Relaxed structures from a DFT study of these cases:
- Al on Ga's site with added F near the interface of amorphous Al2O3 on amorphous InGaZnO4
- Al on Ga's site near the interface of amorphous Al2O3 on amorphous InGaZnO4

They can include metastable forms and reference structures, such as a clean host or a free molecule. Learned potentials proposed many of the starting structures, and made any amorphous part.

A periodic cell (Al53FGa19In20O158Zn20, charge -1), relaxed in r2SCAN:
271
Lattice="11 0 0 0 11 0 0 0 25.6374" pbc="T T T"
O 7.597 9.476 0.233
Ga 8.31 3.733 0.316
O 0.295 9.916 0.257
In 2.581 3.939 0.496
Zn 6.934 0.236 0.685
Zn 3.577 0.527 0.688
O 5.733 7.182 0.678
Ga 5.707 5.29 1.078
O 8.982 5.314 1.083
In 3.592 7.503 1.091
O 1.403 7.711 1.134
In 9.43 9.088 1.08
O 5.865 3.215 1.184
In 10.959 6.136 1.155
O 3.853 5.375 1.315
O 3.092 2.194 1.634
O 9.081 2.647 1.62
O 3.363 9.796 1.591
Zn 10.984 2.882 1.655
O 0.408 0.963 1.762
Zn 1.49 9.633 1.852
O 0.929 4.465 2.169
O 5.806 0.28 2.324
O 9.665 7.513 2.533
O 8.818 10.566 2.523
Ga 5.812 2.096 2.582
O 6.404 5.531 2.866
Zn 8.457 5.781 2.946
Ga 10.392 0.289 3.133
O 4.313 7.683 3.088
Ga 2.846 2.006 3.429
Zn 8.865 2.826 3.531
O 0.417 9.701 3.493
In 4.302 9.865 3.488
O 1.102 6.7 3.707
O 7.16 2.057 3.846
O 4.598 2.658 3.892
Zn 4.982 4.676 3.964
Ga 1.325 4.849 3.965
Ga 10.768 7.942 3.964
O 2.915 0.338 4.137
O 9.346 4.526 4.238
In 7.442 10.919 4.221
O 1.603 2.967 4.329
Zn 2.931 7.081 4.327
In 6.069 7.32 4.267
O 6.081 9.383 4.415
O 10.077 1.431 4.533
O 3.19 5.128 4.556
O 7.934 6.876 5.026
Zn 1.62 10.155 5.022
O 2.991 8.826 5.128
Ga 5.698 2.392 5.519
O 6.15 4.207 5.527
Zn 0.099 2.863 5.643
O 8.784 10.087 5.62
O 10.659 8.085 5.753
O 0.811 4.86 5.873
O 6.576 0.877 5.99
In 8.304 4.959 5.963
O 4.969 6.793 6.008
In 2.744 4.012 6.369
O 4.099 2.318 6.573
In 9.785 0.497 6.731
Zn 0.285 6.495 6.73
In 8.688 8.219 6.655
O 0.85 10.714 6.712
In 3.899 8.268 6.96
Zn 2.706 0.859 7.074
O 9.693 2.609 7.054
O 1.466 2.49 7.157
Zn 5.631 5.35 7.226
O 4.138 10.36 7.323
O 9.41 6.234 7.368
O 1.754 7.624 7.565
In 6.357 10.805 7.737
O 7.423 4.389 7.771
O 6.965 8.776 7.757
Ga 0.778 9.215 7.823
O 3.946 4.494 8.041
O 8.402 0.395 8.358
O 10.069 8.889 8.441
In 8.032 2.544 8.548
Ga 4.326 2.638 8.532
O 6.012 1.872 8.62
In 0.205 3.051 8.771
Zn 8.496 5.511 8.996
O 5.817 6.139 9.008
O 3.251 1.101 9.063
O 4.144 8.302 9.075
O 10.891 1.055 9.349
O 1.866 9.711 9.31
Ga 3.825 10.175 9.252
Zn 2.094 7.631 9.579
In 6.263 8.105 9.629
O 9.424 3.837 9.652
O 5.639 10.408 9.83
Zn 1.575 0.502 10.025
O 1.628 3.904 9.989
Ga 4.473 5.26 9.955
Ga 9.882 7.931 10.056
O 8.222 7.058 10.177
O 4.429 3.352 10.315
O 0.341 6.899 10.342
In 9.339 0.192 10.4
Zn 5.975 1.328 10.544
O 7.912 1.721 10.649
O 3.012 6.369 10.661
Ga 2.809 3.027 11.198
O 9.729 9.362 11.25
O 2.123 1.388 11.611
In 1.147 5.342 11.58
O 5.274 5.796 11.569
In 9.144 3.024 11.722
O 3.388 9.344 11.717
Ga 4.203 7.425 11.815
Zn 7.37 6.278 11.886
O 5.895 8.408 11.871
O 5.216 1.149 12.271
O 10.994 3.608 12.284
Zn 5.084 10.228 12.327
O 10.075 0.99 12.431
O 8.171 4.67 12.487
O 2.787 4.222 12.571
Ga 0.872 1.219 12.923
Ga 9.776 8.944 13.078
Zn 4.439 4.917 13.245
Ga 2.331 9.099 13.246
O 8.284 7.887 13.258
O 3.364 7.384 13.443
O 0.56 8.284 13.373
F 6.185 6.535 13.534
O 0.499 5.616 13.599
Ga 5.956 2.035 13.656
O 7.826 2.198 13.722
Al 6.609 8.256 13.751
O 1.537 10.738 13.815
O 5.898 3.841 13.955
Al 0.082 3.973 14.083
Al 7.763 4.094 14.104
O 6.233 9.987 14.072
O 0.792 2.335 14.349
Al 0.645 6.989 14.599
O 9.593 10.042 14.559
In 9.342 1.142 14.784
O 9.449 3.74 14.867
O 3.105 9.235 15.073
O 7.547 5.487 15.247
O 5.36 1.437 15.34
O 4.153 5.709 15.309
Al 3.679 7.52 15.311
O 5.756 7.687 15.44
O 10.229 7.275 15.593
Al 1.923 10.445 15.559
Al 6.196 10.877 15.608
O 1.996 6.767 15.661
O 3.089 3.372 15.778
Al 5.843 5.779 15.828
O 0.713 4.245 15.967
Al 2.509 5.049 16.023
Al 9.859 9.024 16.003
Al 1.424 2.499 16.061
Al 8.696 6.532 16.141
O 7.827 0.349 16.185
O 2.254 0.971 16.285
Al 4.635 2.772 16.377
O 8.252 8.299 16.425
O 0.489 9.686 16.373
O 10.544 1.877 16.552
Al 9.827 3.58 16.695
O 5.735 4.144 16.777
O 5.564 9.817 16.869
Al 6.566 8.274 16.986
O 8.087 2.865 17.242
O 9.041 5.184 17.27
O 3.929 7.682 17.31
O 6.734 6.398 17.437
Al 7.296 4.416 17.591
Al 7.906 1.188 17.75
O 2.514 5.217 17.81
O 2.752 10.185 17.753
O 4.326 1.938 17.897
Al 4.2 9.319 17.859
O 1.581 2.588 18.037
Al 2.666 1.055 18.125
Al 1.008 9.601 18.086
Al 2.732 6.872 18.338
O 10.38 3.534 18.51
Al 10.905 1.792 18.606
O 1.386 7.959 18.569
O 10.226 9.12 18.614
O 6.525 0.575 18.674
Al 1.199 4.301 18.666
O 0.878 0.222 18.838
O 9.322 0.837 18.756
O 6.781 8.523 18.764
O 0.183 5.759 18.983
Al 9.498 5.06 19.223
Al 7.247 6.805 19.191
O 7.496 4.753 19.344
Al 10.726 7.467 19.311
O 8.984 6.851 19.376
Al 5.141 1.543 19.456
O 4.576 9.36 19.655
Al 9.491 10.334 19.669
Al 6.402 10.006 19.801
O 3.365 0.925 19.883
O 3.483 6.737 19.943
O 1.949 4.223 20.349
O 0.471 1.937 20.442
O 5.98 6.41 20.382
O 6 2.822 20.463
O 8.007 10.2 20.536
Al 0.983 0.222 20.721
Al 4.864 7.783 20.749
Al 6.19 4.638 20.784
O 5.581 0.375 20.89
O 2.09 9.785 20.87
Al 3.777 10.512 20.938
O 9.79 4.709 20.96
O 0.123 7.514 21.044
Al 2.982 5.482 21.068
O 10.451 10.406 21.107
Al 1.333 2.999 21.483
O 6.21 8.796 21.5
O 4.411 4.593 21.658
Al 6.611 1.673 21.816
Al 0.072 5.795 21.814
Al 1.688 8.189 21.79
O 3.625 8.222 22.023
O 1.841 6.278 22.154
Al 7.612 9.624 22.153
O 8.281 2.339 22.252
O 7.214 4.857 22.312
Al 8.892 4.186 22.397
O 1.017 0.497 22.545
O 2.725 2.458 22.512
O 0.467 3.973 22.643
O 3.885 10.931 22.765
Al 4.169 3.38 22.924
Al 10.63 10.257 22.885
O 7.012 0.112 23.027
O 9.082 9.082 23.006
O 5.635 2.408 23.135
O 9.814 5.942 23.107
Al 2.491 0.858 23.32
O 0.796 8.882 23.295
O 5.049 6.438 23.646
Al 4.166 7.906 23.649
Al 6.603 5.755 23.72
Al 5.369 10.824 23.742
Al 9.3 7.466 23.773
Al 8.708 1.708 23.872
O 10.013 0.531 24.203
O 9.33 3.533 24.206
O 7.603 7.161 24.207
Al 0.115 3.931 24.332
O 5.378 9.124 24.271
O 4.078 3.479 24.693
O 2.848 8.045 24.778
O 2.164 0.534 24.981
Al 5.729 2.644 25.028
Al 1.065 8.402 25.026
O 6.709 4.597 25.102
O 5.208 0.812 25.223
O 7.516 1.948 25.187
O 1.013 5.149 25.21
O 10.284 7.672 25.239
Al 6.579 8.215 25.215
O 0.596 2.577 25.359
Al 0.458 0.745 25.523

A periodic cell (Al53FGa19In20O158Zn20, charge -1), relaxed in r2SCAN:
271
Lattice="11 0 0 0 11 0 0 0 25.6374" pbc="T T T"
O 7.575 9.473 0.215
O 0.283 9.899 0.212
Ga 8.303 3.75 0.309
In 2.564 3.941 0.485
Zn 6.941 0.245 0.679
Zn 3.55 0.544 0.681
O 5.706 7.175 0.653
In 9.415 9.082 1.044
Ga 5.684 5.288 1.078
O 8.955 5.329 1.096
In 3.574 7.509 1.078
O 1.386 7.709 1.125
O 5.82 3.218 1.169
In 10.943 6.131 1.18
O 3.829 5.382 1.294
O 3.058 2.202 1.641
O 9.089 2.662 1.598
Zn 10.995 2.871 1.631
O 3.344 9.802 1.575
O 0.393 0.945 1.719
Zn 1.466 9.644 1.827
O 0.925 4.454 2.176
O 5.809 0.282 2.333
O 8.792 10.59 2.447
O 9.64 7.537 2.524
Ga 5.805 2.113 2.575
O 6.383 5.54 2.859
Zn 8.435 5.812 2.965
Ga 10.364 0.289 3.085
O 4.294 7.688 3.079
Ga 2.833 2.028 3.443
Zn 8.872 2.872 3.508
O 0.401 9.719 3.481
In 4.263 9.872 3.478
O 1.051 6.707 3.676
O 7.183 2.073 3.793
O 4.593 2.67 3.887
Zn 4.987 4.685 3.987
Ga 1.325 4.865 3.972
Ga 10.737 7.972 3.958
O 2.88 0.346 4.117
In 7.375 10.92 4.122
O 9.361 4.552 4.249
Zn 2.874 7.103 4.269
In 6.026 7.315 4.291
O 1.614 3 4.372
O 6.026 9.381 4.433
O 10.112 1.461 4.473
O 3.196 5.174 4.549
O 7.924 6.879 4.983
Zn 1.59 10.189 5.044
O 2.942 8.828 5.098
Ga 5.673 2.426 5.529
O 6.172 4.218 5.525
O 8.764 10.075 5.47
Zn 0.111 2.974 5.686
O 10.641 8.125 5.749
O 6.548 0.888 5.911
O 0.844 4.937 5.892
In 8.298 4.976 5.972
O 5.019 6.823 6.097
In 2.773 4.072 6.399
In 9.759 0.562 6.49
O 4.102 2.346 6.587
In 8.66 8.24 6.579
O 0.816 10.763 6.729
Zn 0.286 6.565 6.755
In 3.862 8.319 6.916
O 9.671 2.653 6.987
Zn 2.695 0.962 7.125
O 1.456 2.565 7.202
O 4.082 10.431 7.271
Zn 5.642 5.411 7.37
O 9.402 6.313 7.381
O 1.721 7.72 7.619
O 7.011 8.813 7.74
In 6.341 10.843 7.651
O 7.425 4.455 7.787
Ga 0.816 9.339 7.942
O 3.987 4.529 8.023
O 8.427 0.425 8.141
In 8.075 2.572 8.513
O 6.066 1.935 8.633
Ga 4.394 2.745 8.58
O 10.114 9.075 8.638
In 0.247 3.079 8.86
Zn 8.506 5.545 9.041
O 4.173 8.356 8.998
O 3.302 1.209 9.116
O 5.931 6.125 9.23
Ga 3.868 10.255 9.194
O 1.956 9.801 9.383
O 10.964 1.114 9.512
O 9.421 3.826 9.634
Zn 2.29 7.626 9.591
In 6.299 8.177 9.622
O 5.686 10.462 9.69
O 1.702 3.971 10.016
In 9.364 10.944 10.005
Zn 1.656 0.547 10.171
O 8.351 7.093 10.216
Ga 10.002 7.923 10.155
Ga 4.721 5.324 10.347
O 4.525 3.455 10.397
O 0.523 6.974 10.405
Zn 6.106 1.239 10.553
O 8.073 1.524 10.567
O 3.24 6.452 10.779
Ga 2.867 3.074 11.21
O 9.827 9.398 11.326
In 1.243 5.411 11.642
O 2.166 1.472 11.727
In 9.132 2.893 11.735
O 5.978 8.475 11.69
O 3.463 9.376 11.903
O 5.474 5.929 12.002
Zn 7.48 6.444 12.005
Ga 4.337 7.582 11.96
O 10.95 3.716 12.172
O 5.369 1.185 12.282
O 8.184 4.671 12.392
O 2.834 4.288 12.567
Zn 5.217 10.229 12.613
O 10.124 1.126 12.8
Ga 0.948 1.299 13.087
Ga 9.879 8.938 13.12
O 8.396 7.756 13.278
Ga 2.334 9.083 13.343
Zn 4.351 5.025 13.425
O 3.387 7.299 13.51
O 0.586 8.226 13.485
Ga 5.954 2.168 13.682
O 7.831 2.301 13.692
O 0.561 5.608 13.728
Al 0.006 3.981 13.921
O 1.515 10.743 13.872
O 5.916 3.983 14.028
Al 7.81 4.161 14.034
O 6.688 10.038 14.068
O 1.024 2.614 14.354
Al 7.219 8.435 14.385
F 4.439 10.817 14.478
O 9.562 9.904 14.638
In 9.206 1.018 14.77
Al 0.619 6.969 14.769
O 9.493 3.864 14.864
O 7.542 5.637 15.06
O 2.889 9.059 15.193
Al 3.65 7.459 15.331
O 5.791 7.603 15.259
O 4.167 5.687 15.408
O 5.594 1.676 15.456
Al 5.991 10.915 15.48
Al 1.937 10.463 15.586
Al 5.886 5.692 15.81
O 1.992 6.69 15.792
O 10.21 7.26 15.824
O 3.106 3.377 15.874
Al 1.412 2.503 16.111
O 8.066 8.314 16.122
O 7.756 0.246 16.178
Al 2.52 5.014 16.152
Al 8.628 6.477 16.198
Al 9.86 9.034 16.187
O 2.275 0.985 16.309
O 10.542 1.841 16.429
Al 4.664 2.81 16.449
O 0.729 4.228 16.425
O 0.491 9.738 16.39
Al 9.855 3.527 16.677
O 5.771 4.174 16.848
O 5.505 9.779 16.791
Al 6.44 8.235 16.966
O 8.078 2.749 17.224
O 8.944 5.073 17.245
O 4.018 7.67 17.336
O 6.802 6.439 17.354
Al 7.858 1.081 17.714
Al 7.316 4.244 17.665
O 2.75 10.198 17.787
O 4.33 1.955 17.946
O 2.629 5.196 17.921
Al 4.197 9.335 17.865
Al 2.692 1.063 18.142
O 1.543 2.491 18.122
Al 1.03 9.592 18.064
Al 2.761 6.877 18.343
O 10.114 9.049 18.415
O 10.295 3.447 18.54
Al 1.137 4.284 18.486
O 1.377 7.947 18.537
O 6.48 0.51 18.674
O 9.292 0.77 18.719
Al 10.873 1.744 18.684
O 6.791 8.516 18.711
O 0.119 5.725 18.833
O 0.788 0.133 18.891
Al 9.48 5.008 19.205
Al 7.226 6.785 19.153
Al 10.71 7.406 19.218
O 8.96 6.815 19.309
O 7.47 4.723 19.356
Al 5.135 1.503 19.485
Al 9.491 10.265 19.613
O 4.582 9.337 19.652
Al 6.399 9.974 19.797
O 3.363 0.884 19.898
O 3.446 6.768 19.975
O 1.833 4.244 20.306
O 5.947 6.388 20.329
O 0.416 1.867 20.494
O 5.996 2.795 20.463
O 8.014 10.153 20.514
Al 0.954 0.154 20.738
Al 6.153 4.618 20.78
Al 4.848 7.76 20.76
O 5.584 0.344 20.908
O 9.774 4.705 20.94
O 2.083 9.741 20.857
Al 2.928 5.449 21.02
O 0.13 7.453 20.952
Al 3.766 10.465 20.954
O 10.44 10.287 21.074
Al 1.285 3.005 21.442
O 6.219 8.757 21.48
O 4.365 4.559 21.613
Al 6.602 1.656 21.824
Al 0.067 5.769 21.793
Al 1.677 8.147 21.759
O 3.624 8.247 22.024
Al 7.601 9.61 22.141
O 1.832 6.263 22.152
O 8.266 2.337 22.252
O 7.188 4.853 22.297
Al 8.874 4.189 22.385
O 2.674 2.439 22.479
O 0.99 0.405 22.555
O 0.438 3.967 22.632
O 3.868 10.929 22.767
Al 4.127 3.355 22.898
Al 10.6 10.195 22.872
O 7.001 0.097 23.025
O 9.056 9.058 23.008
O 5.606 2.398 23.124
O 9.795 5.934 23.078
Al 2.459 0.842 23.302
O 0.754 8.802 23.265
O 5.028 6.424 23.6
Al 4.151 7.896 23.642
Al 6.579 5.744 23.711
Al 5.352 10.82 23.745
Al 9.281 7.442 23.771
Al 8.696 1.709 23.872
O 9.986 0.516 24.186
O 9.309 3.54 24.202
O 7.583 7.145 24.201
Al 0.096 3.932 24.323
O 5.363 9.114 24.257
O 4.043 3.468 24.668
O 2.83 8.033 24.766
O 2.15 0.539 24.968
Al 5.705 2.645 25.016
Al 1.044 8.367 25.007
O 6.688 4.59 25.094
O 5.194 0.808 25.226
O 7.498 1.95 25.182
O 0.983 5.147 25.215
O 10.262 7.646 25.237
Al 6.563 8.21 25.203
O 0.579 2.569 25.331
Al 0.437 0.734 25.487

A periodic cell (Al53FGa19In20O158Zn20, charge -1), relaxed in r2SCAN:
271
Lattice="11 0 0 0 11 0 0 0 25.6374" pbc="T T T"
O 7.598 9.489 0.245
Ga 8.301 3.745 0.308
O 0.298 9.922 0.259
In 2.586 3.948 0.493
Zn 6.893 0.246 0.626
Zn 3.63 0.515 0.701
O 5.737 7.181 0.661
Ga 5.709 5.295 1.093
O 8.988 5.324 1.069
In 3.606 7.515 1.078
O 1.409 7.708 1.125
In 9.429 9.092 1.104
O 5.889 3.236 1.177
In 10.965 6.142 1.163
O 3.853 5.391 1.315
O 3.105 2.205 1.613
O 9.071 2.657 1.607
Zn 10.971 2.884 1.647
O 3.366 9.754 1.566
O 0.425 0.972 1.758
Zn 1.498 9.624 1.848
O 5.646 0.307 2.165
O 0.925 4.457 2.169
Ga 5.805 2.082 2.553
O 9.673 7.509 2.558
O 8.852 10.531 2.589
O 6.423 5.55 2.882
Zn 8.469 5.767 2.931
Ga 10.43 0.297 3.137
O 4.378 7.696 3.09
Ga 2.879 2.003 3.405
In 4.385 9.882 3.428
Zn 8.83 2.815 3.52
O 0.442 9.694 3.501
O 1.108 6.698 3.688
O 7.154 1.954 3.807
O 4.621 2.669 3.874
Zn 5.027 4.683 4.016
Ga 1.346 4.842 3.951
Ga 10.782 7.94 3.991
O 2.963 0.319 4.082
O 9.293 4.514 4.242
O 1.653 2.958 4.334
Zn 2.937 7.095 4.253
In 6.113 7.341 4.301
O 6.177 9.418 4.357
In 7.599 10.916 4.365
O 10.06 1.457 4.493
O 3.213 5.156 4.542
Zn 1.689 10.145 4.982
O 7.975 6.917 5.083
O 3.045 8.801 5.12
Ga 5.708 2.349 5.504
O 6.197 4.149 5.538
Zn 0.059 2.826 5.604
O 0.791 4.818 5.827
O 10.725 8.065 5.792
O 8.892 10.109 5.795
O 6.634 0.882 6.042
In 8.273 4.973 5.976
O 5.107 6.763 6.093
In 2.741 3.955 6.3
O 4.086 2.241 6.508
Zn 0.312 6.429 6.734
In 8.738 8.202 6.729
O 0.947 10.661 6.695
In 3.92 8.208 6.937
In 9.909 0.452 7.002
Zn 2.703 0.844 7.025
O 1.425 2.467 7.118
O 9.661 2.577 7.073
O 4.194 10.331 7.28
Zn 5.616 5.327 7.384
O 9.446 6.207 7.399
O 1.82 7.52 7.578
Ga 0.842 9.104 7.742
O 7.413 4.44 7.814
In 6.351 10.796 7.775
O 3.931 4.438 7.946
O 7 8.765 7.856
O 8.339 0.37 8.449
O 10.142 8.876 8.448
In 8.004 2.558 8.54
Ga 4.308 2.665 8.477
O 5.986 1.889 8.601
In 0.206 3.049 8.741
O 3.223 1.141 9.008
O 4.187 8.27 9.037
Zn 8.534 5.506 9.051
Ga 3.796 10.163 9.144
O 10.838 0.978 9.181
O 1.905 9.701 9.219
O 5.864 6.019 9.281
O 9.45 3.818 9.649
Zn 2.244 7.603 9.633
In 6.281 8.05 9.684
Zn 1.528 0.478 9.921
O 5.51 10.467 9.903
O 1.626 3.865 9.993
Ga 9.962 7.913 10.069
O 8.304 7.038 10.232
In 9.292 0.193 10.411
O 4.476 3.337 10.352
Ga 4.67 5.211 10.389
O 0.458 6.914 10.364
Zn 5.929 1.467 10.558
O 7.866 1.777 10.647
O 3.153 6.299 10.76
Ga 2.806 2.956 11.156
O 9.659 9.333 11.251
O 2.089 1.322 11.537
In 1.19 5.311 11.599
O 3.172 9.166 11.615
In 9.136 3.036 11.711
O 5.868 8.386 11.824
Zn 4.773 10.295 11.913
Ga 4.164 7.433 11.983
O 5.365 5.843 12.07
Zn 7.451 6.415 12.101
O 10.081 0.988 12.254
O 5.177 1.137 12.273
O 10.994 3.581 12.297
O 8.126 4.671 12.477
O 2.789 4.115 12.561
Ga 0.823 1.227 12.857
Ga 9.661 8.912 13.07
Ga 2.211 9.066 13.237
O 8.069 7.92 13.277
O 0.445 8.249 13.331
Zn 4.367 4.704 13.443
O 3.126 7.305 13.474
O 0.506 5.58 13.597
Ga 6.057 1.813 13.699
O 7.913 2.165 13.736
Al 6.46 8.721 13.728
F 4.762 9.422 13.716
O 1.492 10.749 13.762
O 5.903 3.662 13.976
Al 0.032 3.954 14.096
Al 7.719 4.052 14.085
O 6.902 10.36 14.195
O 0.641 2.251 14.362
O 9.649 10.028 14.529
Al 0.638 6.975 14.572
In 9.334 1.08 14.865
O 9.401 3.824 14.894
O 7.436 5.567 15.062
O 2.786 9.114 15.146
O 5.775 7.647 15.209
O 4.12 5.691 15.287
Al 3.546 7.494 15.286
O 5.462 1.419 15.448
O 10.191 7.279 15.521
Al 1.777 10.461 15.521
O 3.075 3.333 15.748
O 1.922 6.684 15.713
Al 6.394 10.937 15.749
Al 5.804 5.792 15.82
O 0.699 4.207 15.949
Al 2.461 4.995 16.038
Al 8.651 6.521 16.002
Al 9.812 9.023 15.99
Al 1.363 2.468 16.07
O 2.195 0.947 16.288
O 8.006 0.313 16.401
Al 4.639 2.755 16.37
O 8.225 8.269 16.393
O 0.381 9.757 16.425
O 10.507 1.897 16.598
Al 9.776 3.596 16.703
O 5.72 4.154 16.753
O 5.551 9.773 16.775
Al 6.53 8.242 16.9
O 8.949 5.208 17.196
O 8.054 2.879 17.285
O 3.932 7.678 17.25
O 6.648 6.413 17.381
Al 7.255 4.42 17.604
O 2.514 5.199 17.816
Al 4.195 9.325 17.818
O 2.747 10.197 17.802
Al 7.936 1.237 17.885
O 4.289 1.955 17.904
O 1.556 2.604 18.043
Al 2.639 1.056 18.136
Al 0.993 9.628 18.106
Al 2.714 6.879 18.293
O 10.348 3.575 18.508
O 1.369 7.966 18.528
Al 10.897 1.832 18.65
O 6.486 0.576 18.655
Al 1.177 4.322 18.671
O 6.746 8.533 18.701
O 10.224 9.148 18.67
O 0.864 0.252 18.86
O 9.324 0.92 18.902
O 0.153 5.784 18.938
Al 9.473 5.095 19.223
Al 7.221 6.836 19.152
O 7.478 4.791 19.33
Al 10.711 7.486 19.299
O 8.959 6.873 19.353
Al 5.11 1.556 19.46
O 4.566 9.372 19.628
Al 9.497 10.361 19.709
Al 6.386 10.001 19.782
O 3.342 0.948 19.9
O 3.461 6.762 19.909
O 5.959 6.429 20.349
O 6.003 2.839 20.437
O 1.922 4.259 20.351
O 0.476 1.969 20.466
O 7.992 10.186 20.516
Al 0.979 0.248 20.744
Al 4.846 7.799 20.723
Al 6.174 4.663 20.777
O 5.573 0.39 20.878
O 2.069 9.794 20.862
Al 3.759 10.516 20.925
O 9.784 4.736 20.953
Al 2.972 5.515 21.049
O 0.12 7.516 21.03
O 10.443 10.442 21.145
Al 1.34 3.029 21.497
O 6.197 8.805 21.476
O 4.399 4.614 21.628
Al 6.609 1.691 21.804
Al 0.071 5.811 21.822
Al 1.676 8.204 21.786
O 3.619 8.238 22.006
Al 7.603 9.627 22.14
O 8.282 2.357 22.243
O 1.842 6.3 22.154
O 7.209 4.883 22.296
Al 8.886 4.207 22.391
O 2.727 2.484 22.522
O 1.029 0.51 22.566
O 0.464 4.004 22.646
O 3.875 10.937 22.745
Al 4.17 3.418 22.916
Al 10.627 10.275 22.91
O 7.004 0.122 23.001
O 9.069 9.095 23.008
O 5.642 2.458 23.108
O 9.808 5.962 23.107
Al 2.505 0.879 23.334
O 0.783 8.885 23.296
O 5.043 6.443 23.617
Al 4.163 7.912 23.632
Al 6.6 5.771 23.713
Al 5.362 10.825 23.707
Al 9.296 7.483 23.779
Al 8.719 1.729 23.864
O 10.014 0.545 24.209
O 9.33 3.547 24.198
O 7.598 7.176 24.201
Al 0.114 3.943 24.336
O 5.381 9.13 24.258
O 4.086 3.515 24.684
O 2.846 8.047 24.762
O 2.188 0.543 24.995
Al 5.734 2.673 25.003
Al 1.065 8.405 25.026
O 6.711 4.609 25.087
O 5.198 0.843 25.154
O 7.513 1.959 25.166
O 1.014 5.158 25.214
O 10.276 7.684 25.25
Al 6.582 8.23 25.214
O 0.599 2.584 25.352
Al 0.48 0.752 25.526
